Relaxed crystal structures

Sc2PdSi (Pmmn), relaxed in r2SCAN:
{"group": "Pmmn", "origin": 2, "cell": {"a": 3.521, "b": 4.179, "c": 10.118}, "sites": [["Sc", "2a", 0.25, 0.25, 0.1082], ["Si", "2a", 0.25, 0.25, 0.8323], ["Pd", "2b", 0.25, 0.75, 0.6743], ["Sc", "2b", 0.25, 0.75, 0.3949]]}

Sc3Si2 (P4/mbm), relaxed in PBE:
{"group": "P4/mbm", "cell": {"a": 7.028, "c": 3.921}, "sites": [["Sc", "2a", 0, 0, 0], ["Sc", "4h", 0.1741, 0.6741, 0.5], ["Si", "4g", 0.3774, 0.8774, 0]]}
